Relaxed structures from a DFT study of gaseous SiMe(NC4H8); name: methyl(pyrrolidino)silicon

They can include metastable forms and fragments. An ion may have rearranged or come apart. Learned potentials proposed many of the starting structures.

The neutral form of SiMe(NC4H8) (5 C, 11 H, 1 N and 1 Si atoms, singlet), relaxed in ωB97X-D3(BJ):
18
pbc="F F F"
Si 1.53 1.287 -1.078
C 0.378 2.789 -0.876
H 0.147 2.97 0.189
H 0.848 3.701 -1.277
H -0.584 2.642 -1.396
C -1.13 -1.207 0.752
C 0.246 -1.863 0.895
C 0.967 -1.334 -0.341
N 0.524 0.066 -0.432
C -0.811 0.186 0.183
H -1.694 -1.156 1.695
H -1.739 -1.781 0.033
H 0.753 -1.503 1.806
H 0.205 -2.962 0.936
H 2.064 -1.389 -0.284
H 0.647 -1.904 -1.234
H -1.563 0.513 -0.553
H -0.788 0.946 0.981

The cation of SiMe(NC4H8) (5 C, 11 H, 1 N and 1 Si atoms, charge +1, doublet), relaxed in ωB97X-D3(BJ):
18
pbc="F F F"
Si 1.227 1.316 -1.069
C 0.411 2.978 -1.05
H 0.17 3.226 -0.003
H 1.059 3.754 -1.48
H -0.521 2.906 -1.637
C -1.157 -1.315 0.732
C 0.223 -1.957 0.885
C 1.002 -1.349 -0.277
N 0.475 0.048 -0.349
C -0.839 0.138 0.372
H -1.772 -1.378 1.64
H -1.715 -1.795 -0.087
H 0.682 -1.671 1.845
H 0.199 -3.054 0.832
H 2.092 -1.343 -0.136
H 0.769 -1.865 -1.221
H -1.599 0.606 -0.27
H -0.706 0.756 1.274

The anion of SiMe(NC4H8) (5 C, 11 H, 1 N and 1 Si atoms, charge -1, doublet), relaxed in ωB97X-D3(BJ):
18
pbc="F F F"
Si -1.269 -1.698 0.985
C -0.311 -2.979 -0.133
H 0.779 -2.953 0.059
H -0.468 -2.828 -1.217
H -0.667 -3.996 0.11
C 0.387 2.018 0.606
C 0.957 1.375 -0.682
C 0.153 0.063 -0.833
N -0.337 -0.225 0.497
C -0.747 1.061 1.017
H 1.157 2.052 1.394
H 0.03 3.051 0.446
H 2.032 1.16 -0.57
H 0.845 2.029 -1.565
H 0.761 -0.766 -1.225
H -0.688 0.222 -1.554
H -0.908 1.009 2.106
H -1.708 1.404 0.559
